Relaxed structures from a DFT study of these cases:
- a Si dangling bond (backed by three Si, a model of the Pb1 centre) with P in place of the Si near the interface of SiO2 on Si(001)
- a Si dangling bond (backed by three Si, a model of the Pb1 centre) near the interface of SiO2 on Si(001)

They can include metastable forms and reference structures, such as a clean host or a free molecule. Learned potentials proposed many of the starting structures, and made any amorphous part.

A periodic cell (H5O86PSi165, charge -2), relaxed in r2SCAN:
257
Lattice="12.1738 0 0 0 12.1738 0 -0.3008 0.1299 29.8115" pbc="T T T"
O 5.981 6.098 0.087
O 3.826 1.366 0.192
Si 9.202 11.204 0.185
Si 2.461 8.941 0.403
Si 2.273 0.915 0.544
O 10.251 10.04 0.533
Si 4.503 5.552 0.638
Si 11.727 7.687 0.618
P 7.023 10.546 0.554
Si 5.311 1.879 0.688
Si 11.906 3.903 0.721
Si 7.457 6.669 0.675
Si 9.548 3.293 0.865
O 9.743 0.301 0.999
Si 2.33 10.974 1.675
Si 3.527 7.338 1.82
Si 6.177 0.024 1.907
Si 1.129 2.435 1.938
Si 7.227 8.677 1.918
Si 10.885 9.414 1.941
Si 8.418 4.992 2.02
Si 12.109 5.871 1.961
Si 4.845 3.715 2.052
Si 9.632 1.41 2.211
Si 0.508 10.418 3.144
Si 4.199 11.547 3.123
Si 1.764 6.644 3.245
Si 5.341 8.041 3.213
Si 2.934 3.139 3.298
Si 11.578 1.775 3.418
Si 6.652 4.298 3.399
Si 10.259 5.552 3.375
Si 9.043 9.086 3.366
Si 7.808 0.696 3.454
Si 3.569 1.22 4.544
Si 1.122 8.551 4.531
Si 6.007 6.201 4.624
Si 4.758 9.807 4.634
Si 10.887 3.67 4.676
Si 2.373 4.918 4.708
Si 8.449 10.968 4.686
Si -0.043 12.112 4.708
Si 7.207 2.499 4.792
Si 9.655 7.326 4.769
Si 1.794 0.609 6
Si 5.34 1.839 6.023
Si 0.533 4.301 6.039
Si 4.21 5.542 6.023
Si 11.529 7.97 6.018
Si 2.931 9.155 5.97
Si 6.598 10.369 6.021
Si 9.076 3.076 6.076
Si 7.804 6.727 6.069
Si 10.276 11.56 6.052
Si 9.678 1.233 7.399
Si 1.158 2.452 7.358
Si 4.783 3.689 7.367
Si 8.437 4.9 7.419
Si -0.061 6.133 7.383
Si 3.575 7.358 7.367
Si 7.211 8.56 7.41
Si 10.889 9.754 7.421
Si 2.366 10.969 7.367
Si 5.997 12.201 7.378
Si 7.833 0.638 8.739
Si 11.508 1.859 8.742
Si 2.967 3.082 8.733
Si 10.283 5.521 8.748
Si 1.76 6.727 8.741
Si 4.178 11.576 8.741
Si 6.605 4.269 8.756
Si 5.394 7.935 8.764
Si 9.049 9.143 8.775
Si 0.543 10.395 8.755
Si -0.064 0.053 10.119
Si 3.572 1.249 10.096
Si 7.24 2.459 10.121
Si 10.909 3.695 10.109
Si 2.379 4.902 10.113
Si 5.996 6.092 10.137
Si 9.648 7.303 10.137
Si 1.133 8.549 10.095
Si 4.792 9.766 10.117
Si 8.446 10.996 10.107
Si 2.959 9.136 11.449
Si 1.758 0.662 11.485
Si 5.4 1.843 11.453
Si 9.072 3.102 11.466
Si 0.577 4.276 11.475
Si 4.178 5.493 11.523
Si 7.824 6.674 11.51
Si 11.489 7.924 11.459
Si 6.617 10.394 11.464
Si 10.271 11.623 11.458
Si 9.692 1.296 12.824
Si 4.815 3.637 12.849
Si -0.022 6.103 12.815
Si 7.196 8.545 12.789
Si 10.843 9.763 12.775
Si 2.343 10.962 12.773
Si 6.009 12.222 12.832
Si 1.196 2.484 12.896
Si 8.46 4.864 12.924
Si 3.544 7.343 12.859
Si 8.998 9.193 14.13
Si 0.509 10.322 14.102
Si 4.153 11.551 14.14
Si 7.844 0.743 14.173
Si 11.509 1.895 14.224
Si 10.37 5.511 14.202
Si 5.386 7.976 14.177
Si 3.062 3.006 14.295
Si 6.588 4.222 14.282
Si 1.747 6.692 14.264
Si 8.382 11.06 15.449
Si -0.09 12.149 15.435
Si 5.995 6.158 15.499
Si 9.732 7.401 15.452
Si 3.599 1.101 15.641
Si 10.937 3.707 15.644
Si 2.516 4.885 15.612
Si 1.062 8.544 15.572
Si 4.784 9.782 15.565
Si 7.169 2.389 15.756
Si 7.957 6.581 16.666
Si 10.289 11.432 16.734
Si 1.785 0.098 16.819
Si 2.84 9.359 16.831
Si 6.451 10.926 16.788
Si 8.905 3.552 16.892
Si 0.696 4.31 16.933
Si 11.262 8.468 16.899
Si 5.556 1.044 17.003
Si 4.321 5.569 17.023
O 8.313 5.063 17.179
O 10.748 9.96 17.301
O 2.332 10.821 17.363
O 0.411 5.766 17.616
H 4.817 4.366 17.761
H 10.039 0.145 17.904
O 7.85 7.609 17.938
O 1.272 0.762 18.225
O 1.051 3.357 18.226
O 3.077 8.431 18.185
O 6.896 10.156 18.193
O 9.258 3.094 18.437
O 11.361 7.84 18.413
Si 4.149 7.299 18.654
Si 11.726 6.341 18.848
Si 7.032 8.671 18.824
O 10.388 5.469 19.031
O 5.54 8.072 18.999
Si 1.591 2.091 19.063
Si 4.622 1.35 19.197
O 3.202 2.183 19.276
Si 9.679 4.141 19.604
O 4.355 12.023 19.814
O 3.711 6.712 20.137
O 5.634 2.137 20.202
O 0.444 6.328 20.182
O 7.839 8.81 20.221
O 8.399 4.623 20.443
O 0.79 1.973 20.474
O 10.754 3.405 20.53
H 2.143 11.012 20.569
O 6.065 5.711 20.801
Si 3.473 11.389 21.038
O 8.014 1.477 21.11
H 2.412 7.956 21.101
O 8.717 11.146 21.149
O 10.598 0.863 21.187
Si 11.543 2.192 21.209
Si 4.699 6.351 21.387
Si 6.556 2.032 21.522
Si 7.269 4.921 21.529
Si 8.12 9.695 21.541
Si 9.112 0.437 21.684
Si 0.546 6.933 21.668
O 4.205 10.088 21.666
O 1.744 8.008 21.794
O 11.331 7.661 22.044
O 6.727 3.52 22.141
O 3.35 0.337 22.206
O 5.068 7.692 22.201
O 3.993 5.238 22.322
O 6.719 9.822 22.327
O 9.193 9.028 22.53
O 5.865 1.072 22.643
Si 5.231 9.254 22.582
O 11.786 2.648 22.746
O 0.751 5.664 22.652
O 7.783 5.847 22.759
Si 4.337 1.127 23.206
O 3.892 2.675 23.163
O 9.956 4.552 23.213
Si 10.401 8.233 23.219
O 9.014 0.511 23.304
Si 3.865 4.223 23.576
Si 10.991 3.499 23.871
Si 8.953 5.649 23.86
O 9.761 7.025 24.097
Si 1.062 5.297 24.185
O 11.297 9.148 24.219
O 4.963 9.429 24.179
O 2.439 4.482 24.28
O 11.308 0.235 24.454
Si 9.851 0.913 24.621
O 4.249 0.445 24.679
O 5.031 4.502 24.672
O 10.088 2.505 24.768
O -0.108 4.322 24.757
O 1.14 6.661 25.03
O 1.703 11.978 24.963
O 4.785 7.045 25.095
O 8.373 5.125 25.262
Si 5.422 8.494 25.428
O 7.051 8.471 25.562
Si 0.227 12.153 25.606
Si 4.928 5.621 25.842
Si 11.17 9.377 25.829
Si 3.094 12.267 25.76
O 9.122 0.406 25.948
O 9.574 9.427 26.065
O -0.252 10.749 26.299
Si 1.114 7.376 26.48
O 2.254 8.524 26.49
O 0.323 1.317 26.556
O 11.855 8.132 26.627
Si 8.051 9.26 26.581
O 2.915 1.392 26.719
Si 7.729 5.091 26.741
O 3.653 5.26 26.741
O 6.261 5.765 26.731
O 7.413 10.745 26.725
O 3.324 10.995 26.722
O 4.815 8.951 26.859
O 7.424 3.569 27.162
Si 8.228 12.068 27.181
Si 3.327 9.468 27.254
Si 1.566 1.924 27.458
O 1.756 3.547 27.602
O 1.375 6.206 27.588
O 7.236 1.053 27.678
Si 2.474 5.008 27.811
O 8.713 5.886 27.752
O 8.154 8.472 27.981
Si 7.266 2.515 28.373
O 9.164 11.645 28.421
Si 8.728 7.172 28.785
O 3.02 9.368 28.834
O 1.282 1.2 28.874
H -0.17 4.266 29.12
O 5.877 2.591 29.211
O 8.547 2.792 29.307
O 3.177 5.162 29.257
O 10.266 7.444 29.287
O 0.663 8.464 29.78

A periodic cell (H5O86PSi165, charge -1, net moment 1 μB), relaxed in r2SCAN:
257
Lattice="12.1738 0 0 0 12.1738 0 -0.3008 0.1299 29.8115" pbc="T T T"
O 5.983 6.096 0.096
O 3.832 1.363 0.205
Si 9.207 11.204 0.181
Si 2.468 8.942 0.399
Si 2.277 0.914 0.54
O 10.257 10.043 0.536
Si 4.504 5.548 0.635
Si 11.729 7.686 0.621
P 7.027 10.541 0.557
Si 5.318 1.879 0.69
Si 11.911 3.906 0.722
Si 7.462 6.669 0.671
Si 9.554 3.292 0.87
O 9.741 0.298 1.006
Si 2.335 10.972 1.675
Si 3.53 7.336 1.819
Si 6.183 0.021 1.906
Si 1.13 2.433 1.937
Si 7.232 8.674 1.919
Si 10.886 9.415 1.942
Si 8.42 4.993 2.02
Si 12.11 5.872 1.966
Si 4.847 3.713 2.054
Si 9.634 1.406 2.215
Si 0.513 10.418 3.146
Si 4.204 11.546 3.124
Si 1.77 6.642 3.248
Si 5.344 8.04 3.214
Si 2.935 3.139 3.3
Si 11.582 1.772 3.419
Si 6.656 4.295 3.398
Si 10.259 5.553 3.378
Si 9.046 9.086 3.368
Si 7.808 0.694 3.458
Si 3.57 1.218 4.543
Si 1.124 8.549 4.532
Si 6.009 6.198 4.622
Si 4.759 9.806 4.632
Si 10.886 3.669 4.676
Si 2.375 4.916 4.71
Si 8.452 10.966 4.687
Si -0.041 12.109 4.71
Si 7.207 2.498 4.793
Si 9.657 7.326 4.772
Si 1.796 0.607 5.999
Si 5.338 1.84 6.021
Si 0.532 4.3 6.036
Si 4.212 5.54 6.022
Si 11.531 7.968 6.02
Si 2.932 9.155 5.968
Si 6.6 10.369 6.019
Si 9.076 3.074 6.076
Si 7.804 6.728 6.067
Si 10.277 11.559 6.053
Si 9.679 1.231 7.399
Si 1.157 2.451 7.357
Si 4.783 3.687 7.371
Si 8.437 4.899 7.418
Si -0.062 6.13 7.385
Si 3.574 7.356 7.37
Si 7.211 8.558 7.411
Si 10.889 9.753 7.421
Si 2.365 10.968 7.37
Si 5.994 12.2 7.379
Si 7.832 0.638 8.736
Si 11.507 1.858 8.741
Si 2.965 3.082 8.733
Si 10.281 5.521 8.748
Si 1.761 6.724 8.742
Si 4.177 11.575 8.743
Si 6.605 4.269 8.757
Si 5.393 7.936 8.765
Si 9.049 9.143 8.774
Si 0.542 10.394 8.756
Si -0.066 0.053 10.118
Si 3.569 1.248 10.092
Si 7.238 2.458 10.118
Si 10.908 3.693 10.107
Si 2.378 4.9 10.113
Si 5.994 6.092 10.135
Si 9.646 7.303 10.136
Si 1.132 8.547 10.093
Si 4.79 9.765 10.117
Si 8.443 10.996 10.104
Si 2.956 9.135 11.447
Si 1.755 0.662 11.484
Si 5.398 1.843 11.451
Si 9.071 3.102 11.466
Si 0.575 4.276 11.475
Si 4.176 5.493 11.523
Si 7.822 6.675 11.51
Si 11.487 7.924 11.459
Si 6.616 10.394 11.464
Si 10.268 11.624 11.457
Si 9.688 1.296 12.824
Si -0.026 6.102 12.815
Si 7.194 8.546 12.79
Si 10.84 9.765 12.773
Si 2.34 10.96 12.772
Si 6.004 12.222 12.832
Si 1.193 2.483 12.896
Si 4.813 3.636 12.851
Si 8.456 4.863 12.922
Si 3.54 7.344 12.859
Si 8.996 9.195 14.126
Si 0.507 10.323 14.099
Si 4.148 11.55 14.139
Si 7.838 0.745 14.169
Si 11.504 1.898 14.22
Si 10.365 5.51 14.197
Si 5.382 7.976 14.174
Si 3.058 3.008 14.293
Si 6.586 4.222 14.283
Si 1.744 6.693 14.261
Si 9.728 7.401 15.447
Si 8.377 11.062 15.445
Si -0.093 12.15 15.43
Si 5.988 6.16 15.498
Si 3.596 1.1 15.638
Si 10.933 3.708 15.645
Si 2.512 4.886 15.612
Si 1.058 8.544 15.569
Si 4.781 9.781 15.562
Si 7.162 2.39 15.756
Si 7.953 6.585 16.664
Si 10.286 11.435 16.731
Si 1.782 0.101 16.819
Si 2.837 9.356 16.83
Si 6.448 10.926 16.787
Si 8.901 3.552 16.895
Si 0.692 4.314 16.937
Si 11.257 8.464 16.898
Si 5.549 1.046 17.005
Si 4.316 5.57 17.024
O 8.307 5.063 17.162
O 10.742 9.958 17.283
O 2.329 10.822 17.348
O 0.408 5.773 17.611
H 4.81 4.357 17.746
H 10.038 0.148 17.9
O 7.85 7.616 17.929
O 1.27 0.764 18.22
O 1.048 3.355 18.219
O 3.073 8.427 18.179
O 6.894 10.158 18.189
O 9.249 3.096 18.437
O 11.353 7.84 18.41
Si 4.147 7.299 18.658
Si 11.722 6.34 18.85
Si 7.032 8.673 18.825
O 10.385 5.464 19.017
O 5.54 8.074 18.986
Si 1.59 2.092 19.064
Si 4.618 1.349 19.204
O 3.202 2.186 19.267
Si 9.677 4.141 19.607
O 4.346 12.021 19.81
O 3.713 6.711 20.137
O 5.635 2.135 20.201
O 0.439 6.327 20.181
O 7.838 8.813 20.218
O 8.4 4.628 20.444
O 0.79 1.974 20.472
O 10.758 3.405 20.523
H 2.139 11.013 20.573
O 6.066 5.713 20.8
Si 3.469 11.388 21.043
O 8.015 1.478 21.108
H 2.412 7.958 21.103
O 8.717 11.147 21.145
O 10.598 0.864 21.182
Si 11.542 2.192 21.21
Si 4.7 6.35 21.39
Si 6.558 2.032 21.523
Si 7.269 4.923 21.531
Si 8.121 9.697 21.542
Si 9.112 0.437 21.683
Si 0.545 6.932 21.669
O 4.205 10.088 21.666
O 1.74 8.011 21.791
O 11.328 7.656 22.045
O 6.727 3.52 22.138
O 3.351 0.34 22.206
O 5.066 7.694 22.2
O 3.994 5.237 22.324
O 6.719 9.822 22.325
O 9.194 9.028 22.528
O 5.866 1.071 22.642
Si 5.231 9.255 22.583
O 11.785 2.65 22.744
O 0.756 5.663 22.651
O 7.781 5.848 22.762
Si 4.338 1.128 23.207
O 3.895 2.676 23.165
O 9.957 4.555 23.211
Si 10.4 8.233 23.22
O 9.015 0.512 23.302
Si 3.867 4.223 23.579
Si 10.992 3.501 23.87
Si 8.954 5.65 23.86
O 9.758 7.027 24.1
Si 1.064 5.296 24.185
O 11.297 9.147 24.219
O 4.966 9.429 24.181
O 2.442 4.484 24.284
O 11.308 0.236 24.456
Si 9.851 0.915 24.619
O 4.251 0.445 24.68
O 5.034 4.501 24.674
O 10.088 2.507 24.767
O -0.106 4.322 24.756
O 1.14 6.66 25.031
O 1.704 11.981 24.964
O 4.789 7.044 25.1
O 8.377 5.123 25.264
Si 5.425 8.495 25.429
O 7.053 8.471 25.567
Si 0.227 12.153 25.606
Si 4.933 5.62 25.844
Si 11.173 9.377 25.829
Si 3.095 12.268 25.76
O 9.119 0.411 25.947
O 9.576 9.429 26.068
O -0.25 10.749 26.3
Si 1.114 7.376 26.479
O 2.255 8.525 26.494
O 0.323 1.316 26.559
O 11.856 8.133 26.63
Si 8.054 9.261 26.581
O 2.917 1.393 26.721
Si 7.734 5.09 26.74
O 3.66 5.259 26.748
O 6.264 5.761 26.736
O 7.415 10.746 26.733
O 3.323 10.998 26.726
O 4.817 8.953 26.861
O 7.435 3.568 27.17
Si 8.231 12.069 27.181
Si 3.329 9.47 27.251
Si 1.567 1.925 27.454
O 1.755 3.547 27.607
O 1.378 6.208 27.591
O 7.241 1.052 27.692
Si 2.475 5.009 27.809
O 8.717 5.885 27.755
O 8.159 8.477 27.986
Si 7.275 2.515 28.378
O 9.169 11.647 28.421
Si 8.732 7.173 28.78
O 3.023 9.369 28.835
O 1.286 1.203 28.876
H -0.165 4.273 29.122
O 5.889 2.596 29.224
O 8.556 2.792 29.317
O 3.174 5.159 29.262
O 10.267 7.441 29.297
O 0.666 8.465 29.795

A periodic cell (H5O86PSi165), relaxed in r2SCAN:
257
Lattice="12.1738 0 0 0 12.1738 0 -0.3008 0.1299 29.8115" pbc="T T T"
O 0.968 8.342 -0.002
O 5.982 6.101 0.106
O 3.836 1.367 0.217
Si 9.209 11.21 0.178
Si 2.471 8.948 0.399
Si 2.28 0.919 0.537
O 10.263 10.054 0.543
Si 4.502 5.551 0.633
Si 11.729 7.691 0.625
P 7.029 10.543 0.561
Si 5.322 1.885 0.692
Si 11.914 3.916 0.723
Si 7.463 6.675 0.668
Si 9.558 3.299 0.876
O 9.734 0.304 1.01
Si 2.338 10.977 1.678
Si 3.53 7.34 1.82
Si 6.186 0.023 1.906
Si 1.128 2.437 1.936
Si 7.234 8.678 1.921
Si 10.887 9.421 1.944
Si 8.421 5 2.021
Si 12.109 5.878 1.973
Si 4.847 3.718 2.058
Si 9.634 1.41 2.219
Si 4.207 11.552 3.125
Si 5.344 8.044 3.217
Si 0.516 10.423 3.151
Si 2.934 3.145 3.302
Si 1.773 6.646 3.254
Si 11.584 1.774 3.421
Si 6.657 4.299 3.4
Si 10.257 5.559 3.382
Si 9.046 9.092 3.371
Si 7.806 0.698 3.461
Si 3.57 1.223 4.542
Si 1.125 8.554 4.535
Si 6.008 6.201 4.622
Si 4.759 9.811 4.632
Si 10.882 3.673 4.677
Si 2.374 4.92 4.712
Si 8.452 10.971 4.69
Si -0.042 12.114 4.713
Si 7.205 2.502 4.794
Si 9.657 7.332 4.777
Si 1.795 0.611 6
Si 5.335 1.846 6.021
Si 0.527 4.304 6.034
Si 4.212 5.545 6.023
Si 11.53 7.972 6.022
Si 2.931 9.162 5.967
Si 6.599 10.375 6.019
Si 9.074 3.078 6.077
Si 7.803 6.735 6.066
Si 10.276 11.564 6.054
Si 9.677 1.236 7.4
Si 1.153 2.456 7.357
Si 4.78 3.691 7.376
Si 8.434 4.904 7.417
Si -0.065 6.133 7.387
Si 3.571 7.36 7.373
Si 7.209 8.563 7.413
Si 10.887 9.759 7.422
Si 2.362 10.973 7.376
Si 5.989 12.205 7.381
Si 7.828 0.644 8.735
Si 11.505 1.863 8.741
Si 2.961 3.088 8.735
Si 10.276 5.527 8.749
Si 1.759 6.728 8.745
Si 4.174 11.58 8.747
Si 6.603 4.275 8.76
Si 5.39 7.944 8.768
Si 9.048 9.149 8.774
Si 0.538 10.399 8.759
Si -0.07 0.058 10.118
Si 3.564 1.254 10.091
Si 7.235 2.462 10.117
Si 10.904 3.697 10.106
Si 2.376 4.903 10.114
Si 5.989 6.097 10.133
Si 9.643 7.309 10.137
Si 1.129 8.551 10.092
Si 4.787 9.771 10.118
Si 8.438 11.002 10.103
Si 5.393 1.849 11.449
Si 2.951 9.141 11.447
Si 1.75 0.667 11.484
Si 9.067 3.107 11.467
Si 0.57 4.282 11.476
Si 4.173 5.498 11.523
Si 7.818 6.683 11.51
Si 11.484 7.931 11.461
Si 6.612 10.4 11.465
Si 10.262 11.631 11.458
Si 9.682 1.302 12.826
Si -0.03 6.107 12.816
Si 7.19 8.553 12.792
Si 10.835 9.772 12.772
Si 2.335 10.965 12.773
Si 5.997 12.227 12.833
Si 1.189 2.488 12.896
Si 4.81 3.642 12.854
Si 8.45 4.868 12.921
Si 3.535 7.35 12.86
Si 8.992 9.202 14.124
Si 0.502 10.329 14.097
Si 4.142 11.556 14.138
Si 7.831 0.752 14.167
Si 11.498 1.906 14.217
Si 10.359 5.515 14.193
Si 5.377 7.982 14.173
Si 3.053 3.015 14.293
Si 6.582 4.229 14.285
Si 1.739 6.699 14.259
Si 9.722 7.406 15.443
Si 8.371 11.07 15.443
Si -0.097 12.158 15.427
Si 5.981 6.166 15.499
Si 3.593 1.105 15.636
Si 10.928 3.715 15.646
Si 2.508 4.893 15.612
Si 1.052 8.55 15.568
Si 4.776 9.786 15.559
Si 7.155 2.397 15.757
Si 7.947 6.595 16.663
Si 10.281 11.442 16.73
Si 1.777 0.11 16.819
Si 2.832 9.358 16.829
Si 6.443 10.932 16.788
Si 8.896 3.558 16.899
Si 0.688 4.324 16.942
Si 11.251 8.465 16.898
Si 5.541 1.054 17.009
Si 4.31 5.577 17.026
O 8.302 5.07 17.146
O 10.735 9.962 17.267
O 2.325 10.827 17.334
O 0.405 5.784 17.607
H 4.8 4.353 17.731
H 10.036 0.156 17.899
O 7.848 7.628 17.923
O 1.266 0.772 18.217
O 1.044 3.358 18.213
O 3.068 8.428 18.173
O 6.891 10.165 18.184
O 9.241 3.103 18.437
O 11.345 7.844 18.407
Si 4.144 7.305 18.664
Si 7.03 8.682 18.827
Si 11.718 6.346 18.853
O 10.383 5.464 19.008
O 5.537 8.082 18.976
Si 1.586 2.098 19.067
Si 4.613 1.352 19.214
O 3.199 2.194 19.259
Si 9.675 4.146 19.611
O 4.335 12.023 19.807
O 3.711 6.718 20.138
O 5.635 2.137 20.2
O 0.438 6.335 20.18
O 7.836 8.822 20.217
O 8.397 4.638 20.442
O 0.788 1.979 20.472
O 10.758 3.408 20.518
H 2.133 11.015 20.578
O 6.064 5.722 20.797
Si 3.464 11.39 21.048
O 8.014 1.487 21.108
H 2.409 7.973 21.109
O 8.71 11.155 21.144
O 10.595 0.869 21.182
Si 11.54 2.196 21.213
Si 4.698 6.354 21.395
Si 6.557 2.038 21.526
Si 7.266 4.932 21.531
Si 8.119 9.704 21.545
Si 9.109 0.443 21.684
Si 0.544 6.941 21.671
O 4.204 10.091 21.667
O 1.732 8.026 21.792
O 11.323 7.659 22.044
O 6.722 3.528 22.135
O 3.352 0.346 22.206
O 5.061 7.698 22.204
O 3.994 5.239 22.324
O 6.717 9.824 22.327
O 9.195 9.036 22.527
O 5.865 1.077 22.643
O 0.76 5.67 22.65
Si 5.229 9.259 22.588
O 11.783 2.657 22.744
O 7.778 5.855 22.762
Si 4.338 1.133 23.21
O 3.892 2.68 23.167
O 9.955 4.562 23.21
Si 10.399 8.239 23.22
O 9.012 0.518 23.303
Si 3.866 4.227 23.582
Si 10.989 3.509 23.871
Si 8.953 5.657 23.859
O 9.754 7.035 24.101
Si 1.064 5.303 24.185
O 11.297 9.151 24.221
O 4.966 9.433 24.185
O 2.442 4.49 24.288
O 11.304 0.241 24.459
Si 9.849 0.923 24.62
O 4.251 0.449 24.682
O 5.034 4.506 24.677
O 10.086 2.515 24.768
O -0.108 4.33 24.756
O 1.141 6.666 25.034
O 1.702 11.989 24.966
O 4.789 7.048 25.109
O 8.376 5.13 25.264
Si 5.424 8.499 25.434
O 7.053 8.474 25.574
Si 0.225 12.157 25.607
Si 4.933 5.622 25.848
Si 11.173 9.382 25.829
Si 3.093 12.275 25.761
O 9.114 0.423 25.95
O 9.576 9.436 26.071
O -0.25 10.753 26.302
Si 1.113 7.381 26.48
O 2.252 8.531 26.501
O 0.319 1.319 26.565
O 11.854 8.138 26.634
Si 8.055 9.268 26.582
O 2.917 1.4 26.724
Si 7.735 5.094 26.739
O 6.264 5.759 26.744
O 7.414 10.752 26.739
O 3.319 11.007 26.732
O 3.662 5.259 26.756
O 4.816 8.961 26.866
O 7.446 3.571 27.175
Si 8.231 12.075 27.181
Si 3.328 9.478 27.251
Si 1.564 1.931 27.452
O 1.75 3.552 27.616
O 1.378 6.215 27.597
O 7.244 1.053 27.711
Si 2.472 5.013 27.81
O 8.718 5.89 27.759
O 8.163 8.487 27.992
Si 7.282 2.522 28.382
O 9.173 11.65 28.422
Si 8.733 7.18 28.776
O 3.024 9.377 28.84
O 1.287 1.21 28.88
H -0.162 4.287 29.126
O 5.897 2.608 29.235
O 8.561 2.8 29.328
O 3.169 5.161 29.269
O 10.266 7.443 29.309
